Relaxed structures from a DFT study of Te on Si's site at the 30° Shockley partial in Si (Fd-3m)

They can include metastable forms and reference structures, such as a clean host or a free molecule. Learned potentials proposed many of the starting structures, and made any amorphous part.

The defect in the dipole's cell (Si575Te), relaxed in r2SCAN:
576
Lattice="20.5541 -18.8822 0.9265 19.5229 18.8822 -0.7957 0 0 15.3992" pbc="T T T"
Si 11.983 6.651 -0.263
Si 11.992 9.03 -0.309
Si 27.567 9.815 -0.276
Si 25.376 6.669 -0.173
Si 25.359 9.017 -0.187
Si 14.232 9.809 -0.199
Si 14.261 12.176 -0.18
Si 16.545 3.533 -0.076
Si 23.209 3.529 -0.053
Si 16.496 5.889 -0.145
Si 23.165 5.882 -0.118
Si 18.721 6.668 -0.117
Si 18.705 9.024 -0.137
Si 20.928 9.806 -0.135
Si 20.94 12.162 -0.109
Si 23.16 12.948 -0.136
Si 16.503 12.954 -0.119
Si 16.565 15.313 -0.051
Si 23.197 15.304 -0.072
Si 21.004 2.74 -0.031
Si 18.807 16.106 -0.025
Si 12.378 -0.413 0.144
Si 18.901 -0.4 0.096
Si 25.432 -0.431 0.133
Si 14.547 0.389 0.076
Si 21.102 0.386 0.085
Si 23.502 -3.554 0.239
Si 19.041 -2.754 0.192
Si 27.547 0.411 0.198
Si 12.421 -2.781 0.268
Si 25.719 -2.765 0.294
Si 28.082 -6.666 0.425
Si 10.287 -6.04 0.43
Si 10.284 -3.731 0.434
Si 8.049 -6.734 0.548
Si 30.323 -5.86 0.529
Si 30.343 -3.471 0.511
Si 5.881 -2.774 0.665
Si 32.613 -2.718 0.823
Si 5.959 -0.393 0.842
Si 3.797 0.409 0.929
Si 39.557 -0.407 1.05
Si 37.364 0.396 1.094
Si 32.806 -0.372 1.248
Si 4.069 2.764 1.156
Si 6.335 3.53 1.242
Si 6.377 5.894 1.322
Si 33.107 3.598 1.409
Si 33.127 5.936 1.461
Si 8.626 6.647 1.525
Si 30.897 2.853 1.615
Si 28.698 6.688 1.58
Si 28.688 9.033 1.613
Si 10.875 9.836 1.591
Si 9.188 -0.627 1.715
Si 10.95 2.694 1.685
Si 13.134 5.88 1.688
Si 26.492 5.895 1.743
Si 15.357 9.029 1.739
Si 24.251 9.798 1.747
Si 13.172 3.517 1.769
Si 26.529 3.543 1.805
Si 19.836 5.881 1.818
Si 15.365 6.668 1.765
Si 22.053 6.665 1.806
Si 22.034 9.017 1.788
Si 17.589 9.809 1.784
Si 24.254 12.147 1.771
Si 17.61 12.168 1.808
Si 19.84 12.952 1.824
Si 17.669 2.743 1.875
Si 24.328 2.741 1.873
Si 19.885 3.527 1.883
Si 19.894 15.309 1.892
Si 22.119 16.106 1.876
Si 22.188 -0.406 2.039
Si 28.786 -0.386 2.026
Si 11.246 0.367 2.041
Si 17.791 0.391 2.019
Si 24.366 0.388 2.032
Si 17.968 -16.117 2.074
Si 20.193 -15.321 2.066
Si 20.24 -12.964 2.143
Si 20.162 -3.543 2.129
Si 15.72 -2.756 2.135
Si 22.373 -2.757 2.145
Si 15.589 -0.402 2.051
Si 15.817 -12.165 2.189
Si 22.469 -12.181 2.166
Si 15.816 -9.817 2.222
Si 22.483 -9.822 2.2
Si 18.032 -9.032 2.19
Si 18.006 -6.68 2.183
Si 24.699 -6.684 2.237
Si 13.567 -5.912 2.241
Si 20.222 -5.897 2.18
Si 13.523 -3.558 2.194
Si 26.883 -3.537 2.249
Si 30.869 0.599 2.248
Si 11.384 -9.076 2.336
Si 24.715 -9.044 2.252
Si 26.93 -5.897 2.321
Si 9.171 -2.887 2.325
Si 29.105 -2.713 2.338
Si 29.199 -9.853 2.413
Si 11.372 -6.736 2.365
Si 31.454 -6.666 2.485
Si 6.942 -5.958 2.491
Si 6.963 -3.62 2.54
Si 33.703 -5.907 2.661
Si 33.753 -3.543 2.732
Si 7.261 0.364 2.693
Si 36.02 -2.774 2.808
Si 2.731 -0.407 2.845
Si 0.544 0.399 2.889
Si 36.292 -0.417 3.011
Si 34.124 0.384 3.089
Si 7.481 2.705 3.15
Si 34.201 2.762 3.282
Si 32.024 6.71 3.406
Si 9.748 3.433 3.541
Si 29.786 3.71 3.508
Si 9.752 5.825 3.484
Si 29.783 6.019 3.523
Si 11.993 9.029 3.543
Si 11.987 6.649 3.586
Si 27.579 9.805 3.565
Si 14.313 2.737 3.738
Si 27.645 2.771 3.725
Si 16.491 5.884 3.707
Si 23.172 5.885 3.73
Si 18.717 6.667 3.734
Si 25.382 6.677 3.674
Si 18.704 9.024 3.712
Si 25.364 9.026 3.662
Si 14.232 9.812 3.652
Si 20.929 9.807 3.716
Si 14.258 12.18 3.672
Si 20.947 12.164 3.739
Si 16.5 12.953 3.735
Si 23.169 12.951 3.711
Si 21.01 2.743 3.819
Si 16.537 3.526 3.779
Si 23.218 3.532 3.791
Si 16.558 15.312 3.806
Si 23.22 15.308 3.773
Si 18.798 16.106 3.829
Si 27.68 0.407 3.91
Si 21.283 -16.115 3.982
Si 16.886 -15.316 4.023
Si 23.524 -15.322 4.014
Si 19.044 -2.751 4.044
Si 18.916 -0.398 3.952
Si 25.506 -0.4 3.955
Si 14.435 0.386 3.96
Si 21.105 0.391 3.951
Si 16.917 -12.96 4.096
Si 23.578 -12.963 4.093
Si 19.136 -12.174 4.076
Si 19.142 -9.818 4.112
Si 21.366 -9.035 4.121
Si 21.344 -6.679 4.112
Si 16.896 -5.896 4.11
Si 23.569 -5.899 4.146
Si 16.84 -3.543 4.062
Si 23.513 -3.543 4.087
Si 12.414 -2.777 4.125
Si 25.732 -2.747 4.137
Si 12.223 -0.43 4.052
Si 25.819 -12.188 4.164
Si 12.505 -9.84 4.233
Si 25.842 -9.82 4.19
Si 14.71 -9.034 4.157
Si 14.688 -6.685 4.155
Si 28.082 -9.04 4.31
Si 28.09 -6.661 4.269
Si 10.244 -5.92 4.286
Si 10.225 -3.558 4.298
Si 30.343 -3.451 4.312
Si 8.045 -6.73 4.395
Si 30.328 -5.839 4.366
Si 5.923 -2.793 4.508
Si 32.635 -2.734 4.65
Si 6.141 -0.431 4.631
Si 3.936 0.391 4.733
Si 30.935 0.605 4.715
Si 39.518 -0.408 4.93
Si 32.998 -0.402 4.989
Si 37.333 0.397 4.98
Si 4.09 2.756 4.995
Si 6.351 3.52 5.075
Si 33.14 3.612 5.229
Si 6.387 5.889 5.163
Si 30.936 2.868 5.334
Si 33.141 5.949 5.306
Si 8.631 6.648 5.37
Si 10.874 9.846 5.439
Si 13.124 5.871 5.542
Si 28.687 6.736 5.478
Si 28.682 9.068 5.487
Si 10.92 2.681 5.551
Si 13.155 3.503 5.625
Si 26.533 3.553 5.647
Si 26.494 5.905 5.593
Si 15.358 6.662 5.615
Si 15.355 9.025 5.588
Si 22.035 9.018 5.637
Si 17.589 9.806 5.634
Si 24.249 9.801 5.597
Si 24.249 12.148 5.625
Si 28.994 -0.35 5.743
Si 17.677 2.746 5.723
Si 24.336 2.748 5.722
Si 19.891 3.531 5.732
Si 19.839 5.885 5.667
Si 22.056 6.665 5.654
Si 17.614 12.164 5.656
Si 19.844 12.952 5.671
Si 19.903 15.309 5.735
Si 22.13 16.107 5.717
Si 17.966 -16.116 5.93
Si 20.192 -15.317 5.92
Si 15.617 -0.401 5.865
Si 22.236 -0.4 5.885
Si 17.807 0.394 5.855
Si 24.432 0.395 5.871
Si 20.239 -12.96 5.994
Si 15.828 -12.156 6.036
Si 22.468 -12.173 6.017
Si 22.487 -9.813 6.05
Si 18.037 -9.026 6.042
Si 18.011 -6.673 6.037
Si 20.227 -5.891 6.031
Si 13.53 -3.558 6.044
Si 20.169 -3.536 5.98
Si 15.726 -2.754 5.979
Si 22.384 -2.753 5.994
Si 11.088 0.348 5.991
Si 15.822 -9.807 6.072
Si 24.72 -9.032 6.103
Si 24.714 -6.669 6.084
Si 13.573 -5.91 6.084
Si 26.918 -3.508 6.088
Si 11.386 -9.07 6.163
Si 11.377 -6.734 6.167
Si 26.948 -5.876 6.164
Si 29.155 -2.684 6.162
Si 29.202 -9.851 6.261
Si 31.447 -6.653 6.33
Si 6.937 -5.963 6.346
Si 9.144 -2.876 6.303
Si 6.945 -3.625 6.419
Si 33.697 -5.902 6.515
Si 33.744 -3.536 6.587
Si 2.794 -0.406 6.643
Si 7.094 0.394 6.648
Si 36.009 -2.767 6.662
Si 0.606 0.399 6.698
Si 36.21 -0.404 6.887
Si 9.142 -0.624 6.962
Si 34.021 0.422 6.962
Si 7.449 2.724 7.021
Si 34.18 2.783 7.133
Si 29.84 3.59 7.315
Si 9.745 5.832 7.338
Si 32.033 6.719 7.253
Si 9.731 3.443 7.398
Si 29.823 5.937 7.352
Si 11.982 6.653 7.437
Si 11.991 9.034 7.39
Si 27.565 9.826 7.424
Si 25.377 6.678 7.522
Si 25.359 9.025 7.511
Si 14.233 9.811 7.5
Si 14.262 12.178 7.516
Si 14.326 2.738 7.584
Si 27.665 2.779 7.56
Si 16.544 3.535 7.626
Si 23.224 3.532 7.642
Si 16.495 5.891 7.556
Si 23.17 5.884 7.581
Si 18.72 6.671 7.584
Si 18.705 9.027 7.564
Si 20.929 9.808 7.567
Si 20.94 12.164 7.592
Si 23.16 12.949 7.566
Si 16.505 12.953 7.58
Si 16.569 15.312 7.647
Si 23.197 15.305 7.63
Si 27.847 0.434 7.679
Si 21.016 2.743 7.668
Si 18.812 16.108 7.672
Si 21.301 -16.115 7.823
Si 12.371 -0.412 7.848
Si 18.916 -0.395 7.803
Si 25.637 -0.387 7.765
Si 14.539 0.39 7.782
Si 21.125 0.391 7.794
Si 16.878 -15.315 7.873
Si 23.538 -15.322 7.853
Si 16.917 -12.957 7.946
Si 23.585 -12.962 7.936
Si 19.138 -12.171 7.927
Si 16.839 -3.536 7.913
Si 23.533 -3.531 7.932
Si 19.047 -2.748 7.894
Si 25.826 -12.191 8.008
Si 19.148 -9.814 7.961
Si 25.847 -9.821 8.037
Si 14.709 -9.031 8.008
Si 21.372 -9.029 7.971
Si 14.682 -6.682 8.007
Si 21.355 -6.672 7.961
Si 16.893 -5.89 7.961
Si 23.582 -5.889 7.994
Si 12.419 -2.779 7.969
Si 25.759 -2.737 7.975
Si 12.495 -9.818 8.083
Si 28.092 -6.654 8.117
Si 10.287 -6.037 8.13
Si 10.283 -3.729 8.134
Si 28.085 -9.036 8.158
Si 8.047 -6.726 8.249
Si 30.327 -5.828 8.218
Si 30.339 -3.435 8.163
Si 5.881 -2.776 8.366
Si 32.621 -2.721 8.506
Si 5.955 -0.394 8.544
Si 3.792 0.409 8.632
Si 39.583 -0.408 8.742
Si 37.402 0.399 8.778
Si 32.919 -0.381 8.874
Si 4.068 2.764 8.857
Si 6.335 3.531 8.942
Si 6.378 5.896 9.021
Si 33.137 3.612 9.1
Si 33.146 5.95 9.155
Si 8.626 6.652 9.224
Si 30.913 2.927 9.259
Si 28.701 6.726 9.289
Si 28.687 9.06 9.32
Si 10.875 9.847 9.289
Si 9.184 -0.627 9.418
Si 10.948 2.695 9.385
Si 13.133 5.883 9.387
Si 26.503 5.913 9.434
Si 15.355 9.032 9.44
Si 24.252 9.798 9.449
Si 13.17 3.519 9.47
Si 26.546 3.565 9.483
Si 19.839 5.883 9.517
Si 15.364 6.671 9.465
Si 22.056 6.666 9.505
Si 22.036 9.018 9.488
Si 17.588 9.812 9.485
Si 24.254 12.147 9.473
Si 17.608 12.17 9.51
Si 19.838 12.954 9.526
Si 17.674 2.745 9.572
Si 24.354 2.751 9.569
Si 19.891 3.529 9.579
Si 19.891 15.311 9.593
Si 22.117 16.107 9.578
Si 22.291 -0.395 9.713
Si 28.913 -0.359 9.659
Si 11.24 0.367 9.743
Si 17.794 0.393 9.717
Si 24.508 0.398 9.688
Si 30.991 0.66 9.716
Si 17.984 -16.114 9.767
Si 20.204 -15.317 9.761
Si 20.246 -12.96 9.841
Si 20.181 -3.531 9.826
Si 15.722 -2.753 9.835
Si 22.401 -2.748 9.838
Si 15.591 -0.4 9.75
Si 15.831 -12.152 9.887
Si 22.475 -12.175 9.864
Si 15.826 -9.805 9.921
Si 22.49 -9.814 9.899
Si 18.041 -9.022 9.889
Si 18.017 -6.67 9.882
Si 24.713 -6.67 9.934
Si 13.57 -5.906 9.941
Si 20.235 -5.886 9.877
Si 13.525 -3.553 9.894
Si 26.915 -3.514 9.937
Si 11.389 -9.065 10.038
Si 24.722 -9.034 9.951
Si 26.946 -5.879 10.016
Si 9.17 -2.888 10.027
Si 29.141 -2.694 10.027
Si 29.2 -9.846 10.112
Si 11.375 -6.728 10.066
Si 31.453 -6.651 10.175
Si 6.943 -5.96 10.196
Si 6.962 -3.621 10.243
Si 33.705 -5.902 10.358
Si 33.758 -3.539 10.423
Si 7.256 0.364 10.395
Si 36.027 -2.769 10.503
Si 2.724 -0.406 10.551
Si 0.535 0.4 10.598
Si 36.336 -0.417 10.688
Si 34.179 0.384 10.759
Si 7.478 2.706 10.851
Si 34.218 2.759 10.977
Si 32.038 6.716 11.102
Si 9.747 3.434 11.241
Si 29.811 3.723 11.183
Si 9.751 5.827 11.183
Si 29.796 6.028 11.217
Si 11.991 9.033 11.241
Si 11.986 6.652 11.285
Si 27.581 9.804 11.278
Si 14.314 2.737 11.435
Si 27.659 2.837 11.424
Si 16.491 5.885 11.405
Si 23.177 5.884 11.428
Si 18.717 6.667 11.433
Si 25.389 6.671 11.375
Si 18.704 9.024 11.412
Si 25.366 9.021 11.364
Si 14.23 9.816 11.353
Si 20.929 9.808 11.416
Si 14.254 12.185 11.373
Si 20.945 12.165 11.439
Si 16.497 12.957 11.437
Si 23.168 12.95 11.413
Si 27.728 0.489 11.504
Si 21.019 2.744 11.512
Si 16.539 3.528 11.476
Si 23.226 3.531 11.486
Si 16.552 15.316 11.508
Si 23.218 15.308 11.474
Si 18.792 16.108 11.531
Si 18.946 -0.396 11.631
Si 21.148 0.391 11.617
Si 21.281 -16.114 11.683
Si 16.898 -15.312 11.71
Si 23.522 -15.321 11.715
Si 19.053 -2.749 11.738
Si 25.569 -0.387 11.679
Si 14.434 0.386 11.656
Si 16.926 -12.956 11.792
Si 23.578 -12.961 11.793
Si 19.143 -12.169 11.775
Si 19.149 -9.812 11.81
Si 21.372 -9.029 11.82
Si 21.353 -6.671 11.811
Si 16.901 -5.892 11.807
Si 23.581 -5.891 11.845
Si 16.846 -3.54 11.759
Si 23.531 -3.531 11.787
Si 12.414 -2.777 11.825
Si 25.758 -2.737 11.825
Si 12.223 -0.43 11.75
Si 25.819 -12.185 11.863
Si 12.511 -9.836 11.932
Si 25.844 -9.817 11.889
Si 14.715 -9.029 11.856
Si 14.692 -6.681 11.853
Si 28.084 -9.033 12.01
Si 28.093 -6.65 11.969
Si 10.244 -5.92 11.989
Si 10.225 -3.559 11.999
Si 30.362 -3.438 11.997
Si 31.194 0.705 12.044
Si 8.046 -6.731 12.103
Si 30.334 -5.833 12.069
Si 5.921 -2.794 12.21
Si 32.655 -2.735 12.349
Si 6.136 -0.431 12.334
Si 3.93 0.392 12.438
Si 39.497 -0.405 12.642
Si 33.078 -0.418 12.656
Si 37.303 0.397 12.694
Si 4.086 2.756 12.696
Si 6.348 3.52 12.776
Si 33.158 3.618 12.919
Si 6.385 5.889 12.862
Si 30.975 2.85 12.98
Si 33.15 5.951 13.004
Si 8.63 6.648 13.069
Si 10.874 9.842 13.14
Si 10.921 2.681 13.249
Si 13.125 5.871 13.24
Si 28.698 6.701 13.188
Si 28.688 9.042 13.195
Si 13.156 3.503 13.323
Si 26.495 5.894 13.299
Si 15.358 6.663 13.314
Si 15.354 9.026 13.287
Si 22.035 9.015 13.336
Si 17.588 9.806 13.333
Si 24.25 9.796 13.298
Si 24.25 12.144 13.325
Si 17.678 2.745 13.418
Si 24.324 2.749 13.427
Si 19.893 3.528 13.426
Si 26.52 3.54 13.36
Si 19.84 5.882 13.364
Si 22.056 6.663 13.352
Si 17.612 12.165 13.356
Si 19.842 12.952 13.372
Si 19.898 15.31 13.435
Si 22.126 16.107 13.418
Si 17.819 0.393 13.536
Si 17.956 -16.116 13.629
Si 20.185 -15.319 13.621
Si 15.625 -0.402 13.554
Si 22.226 -0.403 13.572
Te 29.188 -0.235 13.63
Si 24.414 0.4 13.564
Si 20.237 -12.962 13.695
Si 15.834 -12.154 13.732
Si 22.466 -12.174 13.717
Si 22.485 -9.815 13.75
Si 18.039 -9.025 13.741
Si 18.011 -6.674 13.735
Si 20.227 -5.892 13.729
Si 13.531 -3.56 13.743
Si 20.169 -3.538 13.677
Si 15.727 -2.756 13.676
Si 22.384 -2.754 13.69
Si 11.091 0.348 13.69
Si 15.825 -9.807 13.771
Si 24.719 -9.036 13.802
Si 24.707 -6.673 13.788
Si 13.573 -5.913 13.783
Si 26.886 -3.513 13.798
Si 11.387 -9.078 13.863
Si 11.377 -6.74 13.867
Si 26.945 -5.886 13.872
Si 29.157 -2.838 13.898
Si 29.2 -9.851 13.96
Si 31.448 -6.657 14.032
Si 6.937 -5.963 14.049
Si 9.145 -2.876 14.003
Si 6.945 -3.625 14.121
Si 33.695 -5.901 14.221
Si 33.741 -3.535 14.297
Si 2.783 -0.405 14.347
Si 7.097 0.394 14.346
Si 35.999 -2.763 14.368
Si 0.59 0.398 14.406
Si 36.15 -0.397 14.608
Si 9.145 -0.624 14.659
Si 33.94 0.428 14.705
Si 7.45 2.724 14.72
Si 34.16 2.786 14.84
Si 29.843 3.455 15.016
Si 9.745 5.831 15.036
Si 32.017 6.688 14.951
Si 9.733 3.443 15.096
Si 29.823 5.84 15.053
Si 14.327 2.737 15.281
Si 27.622 2.741 15.284
Si 21.292 -16.116 15.526
Si 16.865 -15.321 15.576
Si 23.532 -15.324 15.555
Si 16.908 -12.964 15.648
Si 23.581 -12.965 15.637
Si 19.13 -12.178 15.628
Si 16.834 -3.542 15.611
Si 25.823 -12.195 15.708
Si 19.141 -9.822 15.662
Si 25.842 -9.826 15.737
Si 14.7 -9.046 15.707
Si 21.363 -9.04 15.672
Si 14.676 -6.694 15.706
Si 21.341 -6.685 15.662
Si 16.887 -5.897 15.659
Si 23.564 -5.907 15.697
Si 12.485 -9.841 15.783
Si 28.081 -9.045 15.859
